Relaxed surfaces of ThY7N8 (P4332)

Miller indices refer to the conventional cell with roughly a = 9.9 Å. A slab's termination, or an adsorbate's site, needn't be the most stable one. Unless it was free, the lattice is the bulk crystal's, which may come from another functional.

A (100) slab (40 N, 5 Th and 35 Y atoms), relaxed in r2SCAN:
80
Lattice="9.8712 0 0 0 9.8712 0 0 0 25.5379" pbc="T T F"
Th 6.165 3.711 7.762
N 1.232 1.231 7.939
Y 3.699 1.182 7.918
N 6.168 1.249 7.914
Y 8.639 1.183 7.907
Y 1.237 3.742 7.906
N 3.723 3.711 7.914
N 8.613 3.71 7.916
N 1.234 6.173 7.942
Y 3.669 6.215 7.943
N 6.167 6.154 7.928
Y 8.67 6.214 7.941
Y 1.237 8.601 7.922
N 3.703 8.636 7.936
Y 6.164 8.628 7.938
N 8.634 8.637 7.939
N 1.238 3.715 10.249
N 6.166 3.702 10.182
Th 1.235 1.237 10.325
N 3.716 1.235 10.262
Y 6.167 1.228 10.312
N 8.622 1.233 10.252
Y 3.717 3.723 10.304
Y 8.619 3.7 10.29
Y 1.258 6.168 10.312
N 3.703 6.17 10.275
Y 6.145 6.177 10.3
N 8.635 6.172 10.266
N 1.235 8.626 10.272
Y 3.725 8.617 10.322
N 6.168 8.638 10.272
Y 8.611 8.64 10.301
Y 3.71 6.139 12.745
N 3.708 8.639 12.745
Y 6.169 8.664 12.741
N 1.235 1.24 12.793
N 6.169 1.247 12.769
Y 8.607 1.242 12.793
Y 3.733 1.266 12.769
Y 1.261 3.701 12.797
N 3.714 3.701 12.768
Y 6.146 3.678 12.769
N 8.622 3.693 12.77
N 1.242 6.162 12.771
N 6.161 6.154 12.768
Th 8.63 6.162 12.769
Y 1.235 8.638 12.769
N 8.63 8.645 12.767
Y 6.191 1.249 15.234
Y 1.214 1.257 15.216
Y 3.696 3.7 15.226
Y 8.645 3.677 15.238
Y 1.236 6.143 15.237
Y 6.168 6.151 15.248
Th 3.704 8.638 15.213
Y 8.636 8.662 15.226
N 3.703 1.248 15.276
N 8.637 1.236 15.263
N 1.234 3.7 15.266
N 3.701 6.154 15.286
N 8.64 6.167 15.272
N 1.222 8.638 15.265
N 6.183 8.641 15.289
N 6.17 3.698 15.356
N 1.232 1.235 17.602
Y 3.649 1.232 17.62
Y 8.683 1.201 17.595
N 6.179 1.255 17.624
Y 1.224 3.697 17.6
N 3.717 3.7 17.624
N 8.622 3.699 17.609
N 6.177 6.145 17.621
N 1.233 6.166 17.599
Y 3.651 6.171 17.631
Y 8.682 6.202 17.597
Y 1.198 8.641 17.616
N 3.699 8.636 17.599
Y 6.21 8.641 17.632
N 8.64 8.637 17.596
Th 6.179 3.697 17.776

A (100) slab with N6ThY7 beyond the crystal's formula (94 N, 12 Th and 84 Y atoms), relaxed in r2SCAN:
190
Lattice="9.8712 0 0 0 19.7423 0 0 0 28.0057" pbc="T T F"
Th 8.65 6.149 7.764
Th 8.658 16.083 7.77
Y 3.706 1.199 7.942
Y 1.236 3.631 7.924
Y 6.167 3.63 7.931
N 8.636 3.708 7.918
N 1.217 6.172 7.919
Y 3.681 6.167 7.915
N 6.18 6.206 7.908
Y 6.119 8.533 7.911
Y 1.263 8.618 7.948
N 3.697 8.641 7.928
N 8.645 8.619 7.911
N 1.232 11.105 7.928
Y 3.562 11.064 7.883
Y 8.772 11.098 7.899
Y 1.24 13.59 7.921
N 3.702 13.569 7.939
N 8.648 13.601 7.901
Y 6.157 13.692 7.887
N 6.182 16.023 7.913
N 1.222 16.052 7.928
Y 3.684 16.118 7.925
N 8.638 18.502 7.938
N 1.235 1.232 7.959
N 6.168 1.231 7.954
Y 8.634 1.224 7.955
N 3.702 3.698 7.957
N 3.704 18.518 7.959
Y 1.269 18.574 7.963
Y 6.137 18.572 7.958
N 3.704 6.173 10.241
N 8.633 6.161 10.15
N 6.167 8.642 10.23
N 3.708 11.093 10.223
N 8.633 11.107 10.219
N 1.222 13.577 10.244
N 6.183 13.571 10.22
N 8.636 16.052 10.158
Y 1.209 1.237 10.329
N 3.705 1.222 10.284
Y 6.193 1.213 10.348
N 8.635 1.234 10.277
N 1.219 3.695 10.256
Th 3.702 3.696 10.35
N 6.183 3.7 10.26
Y 8.635 3.688 10.33
Y 1.215 6.154 10.308
Y 6.185 6.171 10.323
N 1.231 8.634 10.252
Y 3.73 8.637 10.301
Y 8.606 8.646 10.282
Y 1.211 11.112 10.326
Th 3.712 13.573 10.323
Y 8.629 13.568 10.299
Y 1.219 16.049 10.318
N 3.706 16.061 10.251
Y 6.186 16.082 10.33
N 1.233 18.516 10.28
Y 3.728 18.515 10.339
N 6.171 18.512 10.276
Y 8.613 18.523 10.323
Y 6.195 11.083 10.374
N 8.628 8.63 12.739
N 6.174 11.108 12.712
Y 8.642 11.134 12.748
N 1.232 1.243 12.785
Y 3.703 1.235 12.808
N 6.173 1.236 12.772
Y 8.636 1.259 12.769
Y 1.209 3.704 12.814
N 3.7 3.704 12.818
Y 6.196 3.726 12.793
N 8.638 3.706 12.765
Y 8.615 6.145 12.777
N 1.23 6.157 12.757
Y 3.725 6.168 12.801
N 6.172 6.167 12.751
Th 1.231 8.631 12.762
N 3.711 8.633 12.759
Y 6.172 8.605 12.752
N 1.232 11.118 12.756
Y 3.698 11.109 12.785
Y 1.211 13.58 12.798
N 3.703 13.579 12.802
Y 6.197 13.605 12.78
N 8.637 13.58 12.751
N 1.231 16.032 12.768
Y 3.727 16.039 12.81
N 6.175 16.04 12.76
Y 8.616 16.017 12.787
Th 1.233 18.507 12.793
N 3.709 18.504 12.787
Y 6.173 18.485 12.777
N 8.631 18.503 12.767
Th 6.167 1.24 15.244
N 8.646 1.238 15.247
Y 3.68 3.726 15.229
N 6.166 3.714 15.249
Y 8.661 3.704 15.205
Y 1.26 6.145 15.213
N 3.702 6.165 15.24
Y 6.145 6.167 15.192
N 8.636 6.167 15.188
N 1.237 8.635 15.233
Y 3.7 8.612 15.236
N 6.167 8.629 15.221
Y 8.638 8.636 15.197
Y 1.238 11.129 15.229
N 3.696 11.111 15.239
Th 6.168 11.107 15.213
N 8.645 11.109 15.219
N 1.239 13.574 15.246
Y 3.681 13.596 15.219
N 6.167 13.581 15.238
Y 8.663 13.574 15.196
Y 1.261 16.008 15.225
Y 6.146 16.034 15.208
N 8.639 16.035 15.204
N 6.167 18.496 15.25
Y 8.633 18.505 15.221
N 3.692 1.241 15.267
Y 1.236 1.266 15.254
N 1.237 3.704 15.255
N 3.701 16.034 15.255
N 1.239 18.506 15.294
Y 3.707 18.48 15.258
Y 1.26 18.531 17.631
Y 3.67 1.225 17.724
Y 8.666 1.234 17.705
Y 1.249 3.7 17.683
Y 6.15 3.717 17.697
N 1.248 6.171 17.746
Y 3.7 6.183 17.676
Th 8.638 6.175 17.656
N 3.699 8.637 17.729
Y 6.144 8.635 17.677
N 8.64 8.649 17.721
Y 1.257 8.658 17.657
N 1.236 11.102 17.73
Y 3.678 11.091 17.682
N 6.168 11.097 17.725
Y 8.664 11.098 17.667
Y 1.25 13.532 17.676
Y 6.154 13.565 17.688
Y 3.694 16.046 17.707
Th 8.648 16.041 17.683
Y 6.146 18.501 17.68
N 1.232 1.23 17.775
N 6.167 1.237 17.754
N 8.64 3.698 17.765
N 6.154 6.176 17.75
N 3.7 13.562 17.848
N 8.642 13.553 17.754
N 1.248 16.043 17.786
N 6.158 16.037 17.762
N 3.697 18.507 17.787
N 8.644 18.521 17.783
N 3.697 3.71 17.855
N 8.638 6.173 20.049
N 6.171 8.639 20.047
Y 1.202 11.042 20.047
Y 6.205 11.04 20.043
N 8.64 11.096 20.047
N 8.632 1.23 20.077
Y 1.183 1.338 20.095
N 3.709 1.252 20.094
Y 6.198 1.253 20.058
N 1.244 3.666 20.098
N 6.152 3.699 20.086
Y 8.617 3.704 20.091
Y 1.232 6.241 20.075
N 3.701 6.163 20.088
Y 6.172 6.24 20.082
N 1.233 8.64 20.052
Y 3.698 8.648 20.051
Y 8.641 8.672 20.063
N 3.703 11.112 20.068
Y 8.619 13.496 20.081
N 1.246 13.591 20.092
N 6.158 13.562 20.078
Y 1.222 15.922 20.119
N 3.712 16.012 20.104
Y 6.176 16.024 20.084
N 8.637 16.044 20.067
Y 3.836 18.515 20.106
N 6.168 18.509 20.077
Y 8.497 18.549 20.123
Th 3.714 3.722 20.242
Th 3.722 13.53 20.236

A (100) slab with N6ThY7 beyond the crystal's formula (38 N, 5 Th and 35 Y atoms), relaxed in r2SCAN:
78
Lattice="9.8712 0 0 0 9.8712 0 0 0 25.5379" pbc="T T F"
Th 6.206 3.714 7.781
N 1.238 1.237 7.937
Y 8.642 1.228 7.936
Y 3.688 1.339 7.898
N 6.179 1.258 7.9
Y 1.192 3.736 7.931
N 3.705 3.709 7.911
N 8.626 3.707 7.928
Y 3.65 6.076 7.926
N 1.233 6.173 7.929
N 6.178 6.155 7.915
Y 1.1 8.595 7.896
Y 6.299 8.628 7.912
N 8.637 8.636 7.934
Y 8.667 6.172 7.966
N 3.716 1.234 10.232
N 6.166 3.703 10.181
N 3.701 6.171 10.243
N 1.24 8.623 10.242
N 6.165 8.638 10.24
Th 1.242 1.226 10.328
Y 6.161 1.221 10.307
N 8.622 1.233 10.261
N 1.236 3.712 10.262
Y 3.716 3.722 10.34
Y 8.621 3.698 10.328
Y 1.26 6.174 10.313
Y 6.141 6.183 10.296
N 8.635 6.171 10.268
Y 8.613 8.641 10.335
Y 3.729 8.614 10.372
Y 3.709 6.137 12.749
N 3.707 8.64 12.711
Y 6.171 8.664 12.745
N 1.237 1.239 12.827
N 6.167 1.244 12.766
Y 8.604 1.241 12.788
Y 3.735 1.267 12.769
Y 1.261 3.703 12.793
N 3.712 3.699 12.772
Y 6.146 3.678 12.769
N 8.625 3.689 12.777
N 1.246 6.166 12.768
N 6.157 6.157 12.761
Th 8.63 6.162 12.769
Y 1.232 8.636 12.769
N 8.634 8.65 12.77
Y 6.19 1.249 15.198
Y 1.21 1.261 15.165
Y 3.689 3.693 15.231
Y 8.651 3.673 15.242
Y 1.238 6.145 15.203
Y 6.165 6.154 15.21
Th 3.694 8.645 15.21
Y 8.642 8.664 15.224
N 3.702 1.248 15.306
N 8.639 1.233 15.294
N 1.235 3.697 15.298
N 3.7 6.155 15.276
N 8.639 6.167 15.27
N 1.22 8.643 15.296
N 6.18 8.639 15.276
N 6.17 3.698 15.357
Y 3.807 1.22 17.64
N 6.177 1.237 17.627
Y 8.544 1.182 17.612
N 3.726 3.712 17.637
N 8.623 3.71 17.623
Y 1.225 3.832 17.626
N 1.233 6.169 17.604
Y 3.696 6.174 17.602
N 6.175 6.158 17.61
Y 8.64 6.2 17.572
Y 1.192 8.503 17.642
N 3.704 8.641 17.601
Y 6.204 8.596 17.606
N 8.641 8.637 17.609
Th 6.181 3.738 17.756

A (100) slab with N2ThY7 beyond the crystal's formula (90 N, 12 Th and 84 Y atoms), relaxed in r2SCAN:
186
Lattice="9.8712 0 0 0 19.7423 0 0 0 28.0057" pbc="T T F"
Y 3.539 1.364 7.843
Th 8.666 6.21 7.788
Th 8.69 15.979 7.781
N 1.221 1.251 7.918
Y 8.754 1.292 7.917
Y 1.207 3.744 7.945
N 3.689 3.684 7.926
N 8.633 3.734 7.911
Y 6.172 3.835 7.907
N 1.222 6.19 7.939
Y 3.659 6.226 7.943
N 6.166 6.194 7.921
Y 6.116 8.556 7.947
N 8.64 8.633 7.943
Y 3.572 11.048 7.918
Y 8.765 11.078 7.937
N 3.704 13.589 7.946
Y 6.182 13.633 7.918
N 8.648 13.562 7.921
Y 3.66 15.925 7.888
N 1.233 16.029 7.917
N 6.197 16.02 7.897
Y 6.287 18.392 7.891
Y 1.138 18.522 7.934
N 8.645 18.491 7.907
Y 1.264 8.644 7.989
N 3.699 8.647 7.959
N 1.238 11.094 7.958
Y 1.231 13.524 7.955
N 8.643 16.029 10.149
N 3.707 1.225 10.185
N 8.629 1.244 10.222
N 6.176 3.711 10.22
N 8.63 6.181 10.164
N 6.186 13.558 10.234
N 3.709 16.049 10.213
N 1.236 18.514 10.223
N 6.168 18.509 10.187
Y 1.215 1.241 10.319
N 1.216 3.714 10.253
Th 3.705 3.713 10.346
Y 8.627 3.704 10.325
Y 1.214 6.175 10.345
N 3.703 6.188 10.261
N 1.231 8.641 10.291
Y 3.728 8.645 10.345
N 6.166 8.645 10.256
Y 8.608 8.653 10.328
N 3.71 11.086 10.256
N 8.632 11.098 10.259
Y 8.636 13.547 10.337
N 1.226 13.558 10.264
Y 1.232 16.032 10.313
Y 6.182 16.052 10.324
Y 3.738 18.513 10.345
Y 8.615 18.52 10.31
Y 6.187 1.211 10.357
Y 6.182 6.2 10.357
Y 1.211 11.105 10.366
Y 6.2 11.076 10.415
Th 3.715 13.547 10.358
N 6.17 1.234 12.7
Y 8.639 1.263 12.745
N 6.176 11.105 12.748
N 6.175 16.039 12.745
N 3.717 18.506 12.718
N 8.628 18.504 12.734
N 1.234 1.242 12.754
Y 3.698 1.243 12.781
Y 1.208 3.708 12.803
N 3.701 3.707 12.804
Y 6.193 3.734 12.784
N 8.633 3.707 12.751
Y 8.614 6.15 12.798
N 1.228 6.162 12.774
Y 3.723 6.17 12.82
N 6.172 6.172 12.764
Th 1.231 8.635 12.807
N 3.711 8.636 12.791
Y 6.171 8.608 12.793
N 8.627 8.635 12.773
N 1.23 11.115 12.793
Y 3.698 11.106 12.825
Y 8.644 11.13 12.791
Y 1.214 13.576 12.819
N 3.706 13.572 12.82
Y 6.199 13.601 12.802
N 8.639 13.573 12.767
N 1.238 16.032 12.754
Y 3.73 16.032 12.8
Y 8.619 16.012 12.776
Th 1.231 18.504 12.766
Y 6.179 18.476 12.752
N 3.692 1.237 15.232
Th 6.167 1.236 15.199
N 8.646 1.235 15.214
Y 1.236 1.264 15.212
N 1.236 3.699 15.242
Y 3.678 3.721 15.208
N 6.164 3.71 15.232
Y 8.659 3.701 15.185
Y 1.258 6.137 15.221
Y 6.143 6.163 15.203
N 8.637 6.164 15.202
Y 8.634 8.628 15.224
Th 6.166 11.109 15.24
Y 3.683 13.602 15.23
Y 8.665 13.582 15.206
Y 1.263 16.012 15.204
N 3.703 16.04 15.239
Y 6.15 16.038 15.186
N 8.642 16.041 15.186
Y 3.709 18.483 15.214
N 6.166 18.498 15.213
Y 8.634 18.507 15.181
N 3.697 6.164 15.255
N 1.234 8.637 15.306
Y 3.703 8.609 15.261
N 6.17 8.629 15.252
Y 1.244 11.138 15.253
N 3.692 11.109 15.272
N 8.652 11.108 15.288
N 1.239 13.575 15.261
N 6.173 13.582 15.251
N 1.24 18.508 15.258
Y 1.247 3.671 17.649
Y 1.251 8.66 17.648
Th 8.65 16.067 17.648
Y 1.264 18.538 17.591
Y 6.147 18.509 17.639
N 1.231 1.226 17.75
Y 3.672 1.218 17.678
N 6.167 1.23 17.714
Y 8.663 1.226 17.661
Y 6.149 3.697 17.66
N 8.638 3.683 17.745
Y 3.691 6.167 17.681
Th 8.641 6.158 17.66
Y 6.151 8.63 17.687
Y 3.679 11.093 17.695
Y 8.674 11.1 17.661
Y 1.247 13.561 17.682
Y 6.168 13.581 17.693
Y 3.701 16.067 17.669
N 6.161 16.056 17.742
N 3.696 18.515 17.746
N 8.646 18.528 17.75
N 3.694 3.69 17.842
N 1.24 6.16 17.786
N 6.152 6.157 17.753
N 3.694 8.628 17.784
N 8.643 8.646 17.821
N 1.233 11.105 17.819
N 6.172 11.1 17.783
N 8.645 13.565 17.793
N 1.251 16.056 17.771
N 3.707 13.585 17.857
Y 6.199 1.227 20.017
N 8.635 1.224 20.046
N 6.174 18.519 20.047
N 3.704 1.238 20.063
Y 1.181 1.315 20.059
Y 8.594 3.646 20.063
N 1.23 3.678 20.085
N 6.158 3.681 20.066
Y 1.237 6.036 20.099
N 3.698 6.137 20.095
Y 6.143 6.127 20.061
N 8.624 6.187 20.08
Y 3.818 8.579 20.089
N 6.157 8.621 20.088
N 3.709 11.123 20.099
Y 6.074 11.091 20.071
Y 1.352 11.222 20.115
N 1.261 13.593 20.109
N 6.169 13.585 20.089
Y 8.596 13.688 20.118
Y 1.246 15.981 20.088
N 8.64 16.025 20.06
N 3.713 16.051 20.085
Y 6.167 16.089 20.051
Y 3.83 18.535 20.069
Y 8.507 18.566 20.088
Th 3.73 3.661 20.217
Y 8.474 8.507 20.163
Th 3.754 13.634 20.225

A (100) slab with N4ThY7 beyond the crystal's formula (36 N, 5 Th and 35 Y atoms), relaxed in r2SCAN:
76
Lattice="9.8712 0 0 0 9.8712 0 0 0 25.5379" pbc="T T F"
Th 6.213 3.668 7.802
N 1.218 1.232 7.928
N 6.17 1.237 7.92
Y 3.727 1.324 7.927
Y 1.188 3.603 7.902
N 3.72 3.698 7.904
N 8.634 3.702 7.92
Y 3.811 6.064 7.909
N 6.174 6.157 7.919
N 8.629 8.647 7.934
Y 6.287 8.674 7.939
Y 1.072 8.754 7.866
Y 8.602 1.235 7.969
Y 8.546 6.185 7.952
N 3.713 1.234 10.243
N 1.239 3.717 10.234
N 6.169 3.701 10.186
N 3.701 6.17 10.213
N 8.637 6.175 10.243
N 1.235 8.623 10.216
Y 6.164 1.223 10.344
N 8.623 1.233 10.28
Y 3.711 3.722 10.333
Y 8.63 3.705 10.326
Y 6.148 6.183 10.327
N 6.165 8.638 10.253
Y 8.619 8.637 10.341
Th 1.241 1.228 10.363
Y 1.266 6.175 10.352
Y 3.722 8.609 10.363
Y 3.713 6.137 12.745
N 1.248 6.169 12.733
N 3.703 8.638 12.7
Y 6.168 8.663 12.747
N 1.234 1.236 12.837
N 6.169 1.242 12.772
Y 8.605 1.246 12.793
Y 3.734 1.266 12.769
Y 1.26 3.701 12.791
N 3.709 3.701 12.766
Y 6.147 3.68 12.769
N 8.631 3.692 12.774
N 6.16 6.163 12.764
Th 8.63 6.163 12.769
Y 1.235 8.639 12.769
N 8.636 8.651 12.805
Y 6.19 1.243 15.205
Y 1.206 1.254 15.175
Y 3.691 3.697 15.194
Y 8.651 3.68 15.21
Y 1.234 6.151 15.197
Y 6.172 6.162 15.212
Th 3.696 8.644 15.175
Y 8.643 8.669 15.186
N 3.702 1.245 15.295
N 8.637 1.234 15.325
N 1.235 3.698 15.285
N 3.701 6.155 15.258
N 8.643 6.169 15.295
N 1.22 8.638 15.322
N 6.184 8.642 15.303
N 6.168 3.701 15.351
Y 3.792 1.26 17.611
N 6.165 1.252 17.633
Y 8.531 1.343 17.629
N 3.705 3.702 17.617
N 8.625 3.706 17.619
Y 1.27 3.82 17.599
Y 3.703 6.134 17.569
Y 8.652 6.078 17.586
N 1.244 6.161 17.604
N 6.17 6.166 17.618
N 3.7 8.622 17.61
Y 6.071 8.591 17.635
Th 6.136 3.746 17.736
Y 1.351 8.475 17.672
